Relaxed structures: I4/mmm Ca4P2O(101) on R-3m Bi2Te3(0001)

2 cells of Ca4P2O(101) on 4 of Bi2Te3(0001), with [010] along [1-210]; the film is strained by −2.0% and −2.8% in the plane and +1.1% along its normal. The learned potential PET-MAD placed the film on the substrate, for up to three pairs of terminations. DFT then relaxed up to 6 Å on each side of the interface, with the rest of the substrate held and the rest of the film rigid, and the same atoms of each slab alone.

The interface (24 Bi, 40 Ca, 10 O, 20 P and 36 Te atoms), relaxed in r2SCAN+rVV10:
130
Lattice="4.3932 0 0 0 15.2184 0 0 0 64.8" pbc="T T F"
Te 0.007 0.005 6.619
Te 2.204 3.81 6.619
Te 0.007 7.614 6.619
Te 2.204 11.419 6.619
Bi 2.203 1.273 8.326
Bi 0.007 5.078 8.326
Bi 2.203 8.882 8.326
Bi 0.007 12.687 8.326
Te 0.003 2.54 10.39
Te 2.2 6.345 10.39
Te 0.003 10.149 10.39
Te 2.2 13.954 10.39
Bi 0 0 12.426
Bi 2.197 3.805 12.426
Bi 0 7.609 12.426
Bi 2.197 11.414 12.426
Te 2.197 1.268 14.145
Te 0 5.073 14.145
Te 2.197 8.877 14.145
Te 0 12.682 14.145
Te 0 2.536 17.158
Te 2.197 6.341 17.158
Te 0 10.146 17.158
Te 2.197 13.95 17.158
Bi 0 0 18.877
Bi 2.197 3.805 18.877
Bi 0 7.609 18.877
Bi 2.197 11.414 18.877
Te 2.197 1.268 20.915
Te 0 5.073 20.915
Te 2.197 8.877 20.915
Te 0 12.682 20.915
Bi 0 2.536 22.954
Bi 2.197 6.341 22.954
Bi 0 10.146 22.954
Bi 2.197 13.95 22.954
Te 0 0 24.673
Te 2.197 3.805 24.673
Te 0 7.609 24.673
Te 2.197 11.414 24.673
Te 2.197 1.268 27.685
Te 0 5.073 27.685
Te 2.197 8.877 27.685
Te 0 12.682 27.685
Bi 0 2.536 29.404
Bi 2.197 6.341 29.404
Bi 0 10.146 29.404
Bi 2.197 13.95 29.404
Te 4.367 0.016 31.496
Te 2.111 3.788 31.451
Te 0.031 7.629 31.507
Te 2.283 11.388 31.452
Bi 2.252 1.327 33.428
Bi 2.138 8.936 33.447
Bi 4.292 5.144 33.528
Bi 0.104 12.743 33.523
Te 4.379 2.559 35.245
Te 2.04 6.423 35.301
Te 0.021 10.176 35.269
Te 2.354 14.04 35.278
Ca 3.515 4.774 37.607
Ca 1.012 12.377 37.621
Ca 3.327 1.526 38.317
P 3.412 7.334 38.32
Ca 1.201 9.133 38.315
P 1.115 14.941 38.327
P 1.266 3.662 39.124
P 3.259 11.27 39.132
Ca 1.21 6.353 40.15
Ca 3.318 13.963 40.154
Ca 1.157 1.224 40.709
O 3.356 1.207 40.681
O 1.173 8.812 40.679
Ca 3.371 8.83 40.707
Ca 3.372 3.571 41.411
Ca 1.157 11.179 41.414
P 3.372 6.26 42.377
P 1.158 13.87 42.378
Ca 3.363 0.597 42.882
Ca 1.166 8.206 42.882
P 1.166 2.52 43.448
P 3.362 10.129 43.448
Ca 1.169 5.179 44.308
Ca 3.365 12.788 44.308
O 1.166 7.584 45.055
Ca 3.363 7.584 45.054
Ca 1.166 15.193 45.054
O 3.363 15.193 45.055
Ca 3.363 2.38 45.802
Ca 1.166 9.989 45.802
P 3.363 5.037 46.663
P 1.167 12.646 46.663
Ca 1.166 6.96 47.226
Ca 3.363 14.569 47.226
P 1.166 1.273 47.793
P 3.362 8.883 47.793
Ca 1.169 3.933 48.652
Ca 3.365 11.542 48.652
O 1.166 6.338 49.4
Ca 3.363 6.337 49.399
Ca 1.166 13.947 49.399
O 3.363 13.947 49.4
Ca 3.363 1.133 50.147
Ca 1.166 8.742 50.147
P 3.363 3.791 51.007
P 1.167 11.4 51.007
Ca 1.166 5.713 51.571
Ca 3.363 13.322 51.571
P 1.166 0.027 52.138
P 3.362 7.636 52.138
Ca 1.169 2.686 52.997
Ca 3.365 10.295 52.997
O 1.167 5.063 53.728
Ca 3.363 5.073 53.732
Ca 1.167 12.682 53.732
O 3.363 12.672 53.728
Ca 1.168 7.498 54.402
Ca 3.365 15.108 54.402
P 3.361 2.582 55.316
P 1.165 10.191 55.316
Ca 1.164 4.637 55.991
Ca 3.361 12.246 55.991
P 3.359 6.432 56.345
P 1.162 14.041 56.345
Ca 1.166 1.55 56.904
Ca 3.363 9.16 56.904
O 1.162 3.503 58.035
O 3.358 11.112 58.035
Ca 3.36 4.12 58.15
Ca 1.164 11.729 58.15

The strained slab of I4/mmm Ca4P2O(101) alone (40 Ca, 10 O and 20 P atoms), relaxed in r2SCAN+rVV10:
70
Lattice="4.3932 0 0 0 15.2184 0 0 0 33.6" pbc="T T F"
Ca 3.366 4.89 6.563
Ca 1.168 12.499 6.563
Ca 3.369 1.553 7.243
P 3.369 7.407 7.195
Ca 1.173 9.162 7.243
P 1.172 15.016 7.195
P 1.17 3.696 7.915
P 3.365 11.305 7.916
Ca 1.172 6.399 9.03
Ca 3.368 14.008 9.03
Ca 1.172 1.248 9.594
O 3.368 1.278 9.574
O 1.172 8.887 9.573
Ca 3.369 8.857 9.595
Ca 3.369 3.608 10.336
Ca 1.174 11.217 10.336
P 3.369 6.3 11.258
P 1.173 13.909 11.258
Ca 3.369 0.645 11.769
Ca 1.173 8.254 11.769
P 1.172 2.568 12.335
P 3.368 10.177 12.335
Ca 1.175 5.227 13.195
Ca 3.372 12.836 13.195
Ca 1.173 0.022 13.942
O 3.369 0.023 13.942
O 1.173 7.632 13.942
Ca 3.369 7.632 13.942
Ca 3.369 2.428 14.689
Ca 1.173 10.037 14.689
P 3.37 5.085 15.55
P 1.173 12.694 15.55
Ca 1.173 7.007 16.114
Ca 3.369 14.617 16.114
P 1.172 1.321 16.68
P 3.368 8.93 16.68
Ca 1.175 3.98 17.54
Ca 3.372 11.589 17.54
O 1.173 6.385 18.287
Ca 3.369 6.385 18.286
Ca 1.173 13.994 18.286
O 3.369 13.995 18.287
Ca 3.369 1.181 19.034
Ca 1.173 8.79 19.034
P 3.37 3.838 19.895
P 1.173 11.447 19.895
Ca 1.173 5.761 20.458
Ca 3.369 13.37 20.458
P 1.172 0.075 21.025
P 3.368 7.684 21.025
Ca 1.175 2.734 21.884
Ca 3.372 10.343 21.884
O 1.173 5.111 22.616
Ca 3.369 5.121 22.619
Ca 1.173 12.73 22.619
O 3.369 12.72 22.616
Ca 1.174 7.546 23.289
Ca 3.371 15.155 23.289
P 3.368 2.63 24.203
P 1.171 10.239 24.203
Ca 1.171 4.685 24.878
Ca 3.367 12.294 24.878
P 3.365 6.479 25.232
P 1.169 14.089 25.232
Ca 1.173 1.598 25.791
Ca 3.369 9.207 25.791
O 1.168 3.551 26.922
O 3.365 11.16 26.922
Ca 3.367 4.168 27.037
Ca 1.17 11.777 27.037

The interface (24 Bi, 40 Ca, 10 O, 20 P and 36 Te atoms), relaxed in r2SCAN+rVV10:
130
Lattice="4.3932 0 0 0 15.2184 0 0 0 64.8" pbc="T T F"
Te 0.007 0.005 6.542
Te 2.204 3.81 6.542
Te 0.007 7.614 6.542
Te 2.204 11.419 6.542
Bi 2.203 1.273 8.249
Bi 0.007 5.078 8.249
Bi 2.203 8.882 8.249
Bi 0.007 12.687 8.249
Te 0.003 2.54 10.313
Te 2.2 6.345 10.313
Te 0.003 10.149 10.313
Te 2.2 13.954 10.313
Bi 0 0 12.349
Bi 2.197 3.805 12.349
Bi 0 7.609 12.349
Bi 2.197 11.414 12.349
Te 2.197 1.268 14.068
Te 0 5.073 14.068
Te 2.197 8.877 14.068
Te 0 12.682 14.068
Te 0 2.536 17.081
Te 2.197 6.341 17.081
Te 0 10.146 17.081
Te 2.197 13.95 17.081
Bi 0 0 18.8
Bi 2.197 3.805 18.8
Bi 0 7.609 18.8
Bi 2.197 11.414 18.8
Te 2.197 1.268 20.838
Te 0 5.073 20.838
Te 2.197 8.877 20.838
Te 0 12.682 20.838
Bi 0 2.536 22.876
Bi 2.197 6.341 22.876
Bi 0 10.146 22.876
Bi 2.197 13.95 22.876
Te 0 0 24.595
Te 2.197 3.805 24.595
Te 0 7.609 24.595
Te 2.197 11.414 24.595
Te 2.197 1.268 27.608
Te 0 5.073 27.608
Te 2.197 8.877 27.608
Te 0 12.682 27.608
Bi 0 2.536 29.327
Bi 2.197 6.341 29.327
Bi 0 10.146 29.327
Bi 2.197 13.95 29.327
Te 2.222 3.807 31.396
Te 4.347 7.604 31.41
Te 2.173 11.425 31.404
Te 0.056 15.21 31.41
Bi 2.202 1.293 33.379
Bi 0.053 5.072 33.399
Bi 2.196 8.919 33.363
Bi 4.343 12.691 33.407
Te 2.254 6.393 35.085
Te 4.326 10.114 35.145
Te 2.142 13.999 35.119
Te 0.087 2.509 35.152
Ca 1.19 4.675 37.62
Ca 3.497 12.307 37.6
O 3.371 4.073 37.908
O 1.314 11.688 37.896
Ca 3.412 2.067 38.883
Ca 1.28 9.68 38.868
P 1.216 6.965 39.61
P 3.476 14.571 39.608
Ca 3.409 5.134 39.892
Ca 1.283 12.738 39.887
P 1.215 3.093 40.587
P 3.477 10.703 40.583
Ca 1.253 0.401 41.486
Ca 3.441 8.014 41.484
Ca 1.234 5.59 42.16
O 3.43 5.558 42.19
O 1.263 13.169 42.188
Ca 3.459 13.197 42.158
Ca 3.435 3.207 42.875
Ca 1.26 10.816 42.873
P 3.446 0.519 43.787
P 1.249 8.129 43.787
Ca 3.445 6.206 44.35
Ca 1.248 13.815 44.35
P 1.248 4.283 44.917
P 3.444 11.892 44.917
Ca 1.251 1.624 45.776
Ca 3.448 9.233 45.776
Ca 1.248 6.828 46.523
O 3.445 6.828 46.523
O 1.249 14.437 46.523
Ca 3.445 14.438 46.523
Ca 3.445 4.423 47.27
Ca 1.248 12.032 47.27
P 3.446 1.766 48.131
P 1.249 9.375 48.131
Ca 3.445 7.452 48.695
Ca 1.248 15.062 48.695
P 1.248 5.53 49.261
P 3.444 13.139 49.261
Ca 1.251 2.87 50.121
Ca 3.448 10.48 50.121
O 1.249 0.465 50.868
Ca 3.445 0.466 50.868
Ca 1.248 8.075 50.868
O 3.445 8.075 50.868
Ca 3.445 5.67 51.615
Ca 1.248 13.279 51.615
P 3.446 3.012 52.476
P 1.249 10.622 52.476
Ca 1.248 1.09 53.04
Ca 3.445 8.699 53.04
P 1.246 6.729 53.537
P 3.443 14.338 53.537
Ca 1.253 4.043 54.486
Ca 3.449 11.652 54.486
O 1.249 1.719 55.229
Ca 3.446 1.677 55.208
Ca 1.25 9.286 55.208
O 3.446 9.328 55.229
Ca 3.445 6.826 55.773
Ca 1.248 14.435 55.773
P 3.438 4.131 56.886
P 1.241 11.74 56.886
P 3.445 0.223 57.608
Ca 1.25 1.979 57.573
P 1.248 7.832 57.608
Ca 3.447 9.588 57.573
Ca 1.241 5.316 58.254
Ca 3.437 12.925 58.254

The strained slab of I4/mmm Ca4P2O(101) alone (40 Ca, 10 O and 20 P atoms), relaxed in r2SCAN+rVV10:
70
Lattice="4.3932 0 0 0 15.2184 0 0 0 33.6" pbc="T T F"
Ca 1.26 4.593 6.574
Ca 3.456 12.201 6.575
O 3.456 3.99 6.657
O 1.259 11.599 6.657
Ca 3.456 2.044 7.81
Ca 1.26 9.654 7.811
P 1.26 6.931 8.357
P 3.457 14.54 8.357
Ca 3.457 5.137 8.701
Ca 1.26 12.747 8.701
P 1.26 3.092 9.384
P 3.456 10.701 9.384
Ca 1.261 0.397 10.309
Ca 3.457 8.006 10.309
Ca 1.26 5.587 10.959
O 3.457 5.569 10.968
O 1.26 13.178 10.968
Ca 3.457 13.196 10.959
Ca 3.458 3.205 11.717
Ca 1.261 10.814 11.717
P 3.457 0.513 12.574
P 1.261 8.123 12.574
Ca 3.457 6.2 13.138
Ca 1.26 13.809 13.138
P 1.259 4.277 13.704
P 3.456 11.886 13.704
Ca 1.263 1.618 14.564
Ca 3.459 9.227 14.564
Ca 1.26 6.823 15.311
O 3.457 6.822 15.311
O 1.26 14.431 15.311
Ca 3.457 14.432 15.311
Ca 3.456 4.417 16.058
Ca 1.26 12.027 16.058
P 3.457 1.76 16.919
P 1.261 9.369 16.919
Ca 3.457 7.447 17.483
Ca 1.26 15.056 17.483
P 1.259 5.524 18.049
P 3.456 13.133 18.049
Ca 1.263 2.865 18.908
Ca 3.459 10.474 18.908
O 1.26 0.46 19.656
Ca 3.457 0.46 19.655
Ca 1.26 8.069 19.655
O 3.457 8.069 19.656
Ca 3.456 5.664 20.403
Ca 1.26 13.273 20.403
P 3.457 3.007 21.264
P 1.261 10.616 21.264
Ca 1.26 1.084 21.827
Ca 3.457 8.693 21.827
P 1.258 6.723 22.324
P 3.454 14.332 22.324
Ca 1.264 4.037 23.273
Ca 3.461 11.646 23.273
O 1.261 1.713 24.017
Ca 3.458 1.671 23.996
Ca 1.261 9.28 23.996
O 3.457 9.322 24.017
Ca 3.456 6.82 24.561
Ca 1.259 14.429 24.561
P 3.449 4.125 25.673
P 1.253 11.734 25.673
P 3.456 0.217 26.395
Ca 1.262 1.973 26.36
P 1.26 7.826 26.395
Ca 3.458 9.582 26.36
Ca 1.252 5.31 27.042
Ca 3.449 12.919 27.042
